Relaxed structures from a DFT study of these cases, among others:
- the reaction In(OCH3)* + F* + CH3OH(g) → In(OCH3)2* + HF(g) at a top In atom (originally bonded to 6 F) on InF3(01-12)
- the reaction In(OCH3)2* + F* → In vacancy + InF(OCH3)2(g) at a top In atom (originally bonded to 6 F) on InF3(01-12)
- the reaction In* + 3 F* → In vacancy + InF3(g) at a top In atom (originally bonded to 6 F) on InF3(01-12)
- the reaction In* + 3 F* + 2 CH3OH(g) → In vacancy + InF(OCH3)2(g) + 2 HF(g) at a top In atom (originally bonded to 6 F) on InF3(01-12)
- the vacancy left by removing a top In atom (originally bonded to 6 F) and 3 F on InF3(01-12)
- the etch reaction InF3(s) + 2 CH3OH(g) → InF(OCH3)2(g) + 2 HF(g) of bulk InF3 (R-3c)
- gaseous InF(OCH3)2
- the reaction In(OCH3)* + F* + Si(CH3)3(OCH3)(g) → In(OCH3)2* + SiF(CH3)3(g) at a top In atom (originally bonded to 6 F) on InF3(01-12)

They can include metastable forms and reference structures, such as a clean host or a free molecule. Learned potentials proposed many of the starting structures, and made any amorphous part.

A slab (2 C, 70 F, 6 H, 24 In and 2 O atoms), relaxed in r2SCAN+rVV10 with the first 24 atoms held:
104
Lattice="11.4597 0 0 5.7299 10.2496 0 0 0 30" pbc="T T F"
F 4.925 1.24 6.003
F 10.655 1.24 6.003
F 7.801 6.435 6
F 13.531 6.436 6
F 10.554 8.828 6.565
F 16.284 8.828 6.565
F 7.689 9.105 6.56
F 13.419 9.105 6.56
F 5.389 3.709 6.727
F 11.118 3.709 6.727
F 2.524 3.971 6.723
F 8.254 3.971 6.723
In 0.406 0.037 7.272
In 6.136 0.037 7.272
F 1.966 1.437 7.312
F 7.696 1.437 7.312
In 3.796 2.465 7.317
In 9.526 2.465 7.317
In 6.662 5.218 7.319
In 12.392 5.218 7.319
F 4.825 6.239 7.313
F 10.555 6.239 7.314
In 9 7.645 7.278
In 14.73 7.645 7.277
F 4.733 0.998 8.484
F 10.461 0.995 8.483
F 7.561 6.715 8.464
F 13.287 6.72 8.463
F 9.614 8.371 9.13
F 15.362 8.369 9.125
F 6.766 9.581 9.129
F 12.505 9.586 9.121
F 3.716 3.337 9.2
F 9.443 3.334 9.202
F 6.614 4.302 9.187
F 12.347 4.303 9.185
F 5.842 6.765 10.521
F 11.559 6.765 10.516
F 2.997 0.871 10.601
F 8.74 0.872 10.622
F 8.776 5.919 10.633
F 14.522 5.907 10.612
F 5.952 1.763 10.726
F 11.684 1.76 10.719
In 4.081 2.56 11.108
In 9.822 2.567 11.112
In 6.932 5.1 11.096
In 12.669 5.113 11.089
In 15.52 7.648 11.09
In 9.787 7.656 11.097
In 6.937 10.232 11.11
In 12.672 10.235 11.101
F 7.939 8.475 11.541
F 13.656 8.454 11.476
F 5.089 4.296 11.588
F 10.819 4.314 11.572
F 16.596 9.346 11.581
F 10.866 9.358 11.556
F 2.306 3.457 11.675
F 8.044 3.454 11.684
F 7.23 5.882 13.016
F 12.981 5.932 12.991
F 4.44 6.872 12.997
F 10.141 6.911 13.018
F 1.383 0.629 13.09
F 7.101 0.61 13.087
F 4.205 1.812 13.062
F 9.988 1.834 13.07
F 6.323 3.435 13.735
F 12.042 3.508 13.726
F 14.878 9.207 13.716
F 9.271 9.317 13.77
F 3.384 4.075 14.779
In 4.854 2.539 14.901
In 10.624 2.558 14.917
F 9.051 3.933 14.889
In 7.203 4.95 14.869
In 12.97 5.008 14.851
In 4.379 7.75 14.876
In 10.081 7.754 14.916
F 11.953 8.739 14.945
F 6.205 8.777 14.872
In 7.782 10.208 14.942
In 13.484 10.164 14.938
F 11.349 6.208 15.468
F 5.657 6.254 15.508
F 8.509 6.417 15.467
F 14.218 6.536 15.476
F 9.06 1.381 15.641
F 6.205 1.096 15.657
F 11.867 1.07 15.664
O 3.248 1.522 15.758
F 11.884 3.749 16.194
F 6.048 3.767 16.198
F 14.735 8.983 16.208
O 8.914 8.931 16.272
C 3.122 1.703 17.176
H 7.412 7.828 17.218
H 3.368 2.736 17.44
H 2.089 1.524 17.48
C 8.322 8.385 17.453
H 3.792 1.024 17.709
H 9.023 7.71 17.948
H 8.083 9.2 18.142

A slab (2 C, 70 F, 6 H, 24 In and 2 O atoms), relaxed in r2SCAN+rVV10 with the first 24 atoms held:
104
Lattice="11.4597 0 0 5.7299 10.2496 0 0 0 30" pbc="T T F"
F 4.925 1.24 6.003
F 10.655 1.24 6.003
F 7.801 6.435 6
F 13.531 6.436 6
F 10.554 8.828 6.565
F 16.284 8.828 6.565
F 7.689 9.105 6.56
F 13.419 9.105 6.56
F 5.389 3.709 6.727
F 11.118 3.709 6.727
F 2.524 3.971 6.723
F 8.254 3.971 6.723
In 0.406 0.037 7.272
In 6.136 0.037 7.272
F 1.966 1.437 7.312
F 7.696 1.437 7.312
In 3.796 2.465 7.317
In 9.526 2.465 7.317
In 6.662 5.218 7.319
In 12.392 5.218 7.319
F 4.825 6.239 7.313
F 10.555 6.239 7.314
In 9 7.645 7.278
In 14.73 7.645 7.277
F 4.726 0.989 8.482
F 10.469 1.004 8.488
F 7.557 6.72 8.462
F 13.292 6.716 8.464
F 9.631 8.376 9.122
F 15.345 8.378 9.123
F 6.779 9.594 9.124
F 12.494 9.58 9.127
F 3.712 3.32 9.211
F 9.444 3.339 9.198
F 6.61 4.302 9.186
F 12.352 4.306 9.188
F 5.826 6.755 10.507
F 11.573 6.773 10.508
F 8.725 0.878 10.607
F 8.785 5.908 10.61
F 14.519 5.908 10.624
F 3.005 0.864 10.659
F 5.938 1.755 10.728
F 11.691 1.764 10.744
In 4.083 2.568 11.13
In 9.816 2.566 11.105
In 6.936 5.107 11.091
In 12.663 5.111 11.097
In 9.789 7.647 11.081
In 15.513 7.652 11.084
In 6.935 10.226 11.112
In 12.664 10.231 11.105
F 7.919 8.441 11.47
F 13.667 8.472 11.527
F 16.574 9.366 11.531
F 5.092 4.304 11.6
F 10.811 4.316 11.56
F 10.864 9.342 11.594
F 2.307 3.46 11.691
F 8.034 3.451 11.673
F 7.259 5.885 13.005
F 13.007 5.944 12.987
F 10.172 6.867 12.983
F 4.495 6.975 13.008
F 1.266 0.487 13.142
F 7.126 0.649 13.072
F 4.196 1.814 13.092
F 9.977 1.89 13.078
F 12.048 3.559 13.726
F 9.082 9.178 13.744
F 6.315 3.445 13.756
F 14.993 9.323 13.75
F 11.948 8.773 14.789
In 4.861 2.531 14.936
In 10.621 2.623 14.918
F 3.366 4.032 14.869
F 9.071 4.021 14.913
In 7.205 4.975 14.875
In 12.998 5.041 14.86
In 10.114 7.738 14.864
In 4.428 7.825 14.907
In 13.496 10.195 14.921
In 7.747 10.169 15.008
F 5.566 6.151 15.41
F 14.255 6.579 15.426
F 11.384 6.247 15.482
F 8.46 6.53 15.45
F 9.064 1.43 15.634
O 6.231 8.767 15.568
F 6.211 1.088 15.669
F 11.906 1.198 15.667
O 3.288 1.425 15.785
F 6.086 3.748 16.22
F 11.88 3.817 16.2
F 14.645 9 16.223
F 9.157 8.963 16.254
C 6.221 8.665 17.015
C 3.111 1.641 17.199
H 5.605 7.82 17.333
H 2.082 1.949 17.396
H 7.236 8.484 17.372
H 3.78 2.433 17.545
H 5.814 9.58 17.452
H 3.349 0.727 17.749

A slab (2 C, 70 F, 6 H, 24 In and 2 O atoms), relaxed in r2SCAN+rVV10 with the first 24 atoms held:
104
Lattice="11.4597 0 0 5.7299 10.2496 0 0 0 30" pbc="T T F"
F 4.925 1.24 6.003
F 10.655 1.24 6.003
F 7.801 6.435 6
F 13.531 6.436 6
F 10.554 8.828 6.565
F 16.284 8.828 6.565
F 7.689 9.105 6.56
F 13.419 9.105 6.56
F 5.389 3.709 6.727
F 11.118 3.709 6.727
F 2.524 3.971 6.723
F 8.254 3.971 6.723
In 0.406 0.037 7.272
In 6.136 0.037 7.272
F 1.966 1.437 7.312
F 7.696 1.437 7.312
In 3.796 2.465 7.317
In 9.526 2.465 7.317
In 6.662 5.218 7.319
In 12.392 5.218 7.319
F 4.825 6.239 7.313
F 10.555 6.239 7.314
In 9 7.645 7.278
In 14.73 7.645 7.277
F 4.72 0.985 8.482
F 10.471 1.009 8.489
F 7.553 6.723 8.462
F 13.29 6.718 8.463
F 9.637 8.375 9.121
F 15.342 8.385 9.118
F 6.784 9.624 9.138
F 12.487 9.57 9.127
F 3.715 3.317 9.211
F 9.457 3.349 9.194
F 6.62 4.289 9.175
F 12.345 4.309 9.19
F 5.831 6.756 10.497
F 11.582 6.773 10.526
F 8.72 0.881 10.581
F 8.808 5.906 10.586
F 14.512 5.907 10.618
F 3.01 0.859 10.716
F 5.948 1.751 10.718
F 11.706 1.767 10.754
In 4.101 2.574 11.13
In 9.822 2.557 11.093
In 6.955 5.112 11.067
In 12.663 5.103 11.104
In 15.513 7.648 11.072
In 9.793 7.651 11.08
In 6.932 10.227 11.149
In 12.667 10.227 11.102
F 7.917 8.436 11.463
F 13.673 8.474 11.54
F 16.562 9.369 11.517
F 5.111 4.315 11.584
F 10.821 4.298 11.592
F 10.866 9.344 11.61
F 2.323 3.462 11.682
F 8.046 3.452 11.66
F 9.989 1.833 13.046
F 7.312 5.878 12.974
F 13.007 5.907 13.009
F 10.171 6.879 12.984
F 4.464 6.961 12.99
F 7.164 0.637 13.065
F 4.229 1.85 13.092
F 1.174 0.431 13.213
F 6.334 3.406 13.722
F 12.122 3.472 13.73
F 8.991 9.143 13.776
F 15.036 9.3 13.787
F 9.138 3.961 14.816
In 7.276 4.909 14.814
F 11.922 8.787 14.752
In 10.671 2.523 14.883
In 12.975 5.003 14.878
In 4.415 7.748 14.92
In 10.1 7.742 14.869
In 13.498 10.165 14.917
In 4.889 2.53 14.95
F 3.318 3.919 14.992
In 7.668 10.091 15.086
F 5.553 6.016 15.245
F 8.486 6.474 15.449
F 11.413 6.296 15.484
F 14.268 6.503 15.457
F 9.054 1.398 15.633
F 6.202 1.064 15.656
F 3.376 1.29 15.652
O 6.195 8.622 15.683
O 11.978 1.198 15.851
F 6.175 3.709 16.198
F 11.779 3.875 16.188
F 14.615 8.947 16.232
F 9.104 8.941 16.276
C 6.345 8.149 17.044
H 6.564 7.083 17.053
C 11.733 1.116 17.266
H 10.888 0.455 17.467
H 7.168 8.662 17.537
H 5.423 8.34 17.602
H 11.528 2.112 17.66
H 1.164 0.739 17.776

A molecule (2 C, 1 F, 6 H, 1 In and 2 O atoms), relaxed in r2SCAN+rVV10:
12
pbc="F F F"
In 0.101 -0.052 -0.129
F -1.096 0.521 1.318
O 0.961 -1.791 0.175
C 0.572 -2.555 1.314
H 1.384 -3.253 1.527
H 0.401 -1.942 2.204
H -0.337 -3.131 1.114
O 0.215 1.22 -1.619
C -0.425 2.487 -1.487
H -0.689 2.826 -2.492
H -1.338 2.449 -0.886
H 0.251 3.221 -1.039

A molecule (2 C, 1 F, 6 H, 1 In and 2 O atoms), relaxed in r2SCAN+rVV10:
12
pbc="F F F"
In -0.558 -1.325 -0.877
F -1.2 -2.847 -1.886
O -0.393 -1.601 1.074
C 0.014 -0.546 1.932
H 0.115 -0.963 2.936
H -0.723 0.264 1.977
H 0.982 -0.116 1.648
O -0.164 0.297 -1.937
C 0.372 1.46 -1.326
H -0.239 1.825 -0.493
H 1.394 1.307 -0.962
H 0.4 2.245 -2.087

A molecule (4 C, 2 F, 12 H, 2 In and 4 O atoms), relaxed in r2SCAN+rVV10:
24
pbc="F F F"
In 1.587 -0.201 0.326
F 2.08 0.128 2.19
O 2.888 -0.846 -1.017
C 4.282 -0.752 -0.772
H 4.792 -1.351 -1.532
H 4.646 0.278 -0.855
H 4.571 -1.138 0.212
O -0.161 -1.338 -0.028
C -0.153 -2.529 -0.838
H -0.708 -2.359 -1.761
H 0.875 -2.795 -1.089
H -0.612 -3.344 -0.277
In -1.588 0.194 -0.323
F -2.075 -0.129 -2.189
O 0.16 1.332 0.032
C 0.152 2.523 0.841
H 0.607 3.339 0.278
H -0.875 2.786 1.097
H 0.712 2.355 1.762
O -2.889 0.827 1.026
C -4.283 0.762 0.767
H -4.791 1.315 1.561
H -4.658 -0.268 0.78
H -4.56 1.213 -0.192

A molecule (4 C, 2 F, 12 H, 2 In and 4 O atoms), relaxed in r2SCAN+rVV10:
24
pbc="F F F"
In 1.243 -1.235 1.38
F 2.916 -1.058 2.349
O 0.041 -2.808 1.387
C -0.975 -2.839 0.395
H -1.531 -1.896 0.315
H -0.573 -3.079 -0.596
H -1.686 -3.621 0.671
O -0.039 0.458 1.507
C -1.315 0.44 2.163
H -2.104 0.72 1.462
H -1.303 1.143 2.998
H -1.525 -0.562 2.544
In 0.278 1.341 -0.384
F 1.471 2.882 -0.497
O -1.513 1.246 -1.223
C -1.895 2.153 -2.245
H -1.738 3.201 -1.964
H -1.36 1.968 -3.184
H -2.962 2.011 -2.433
O 1.629 -0.29 -0.488
C 2.977 -0.079 -0.946
H 3.526 -1.02 -0.888
H 2.955 0.253 -1.984
H 3.486 0.671 -0.339
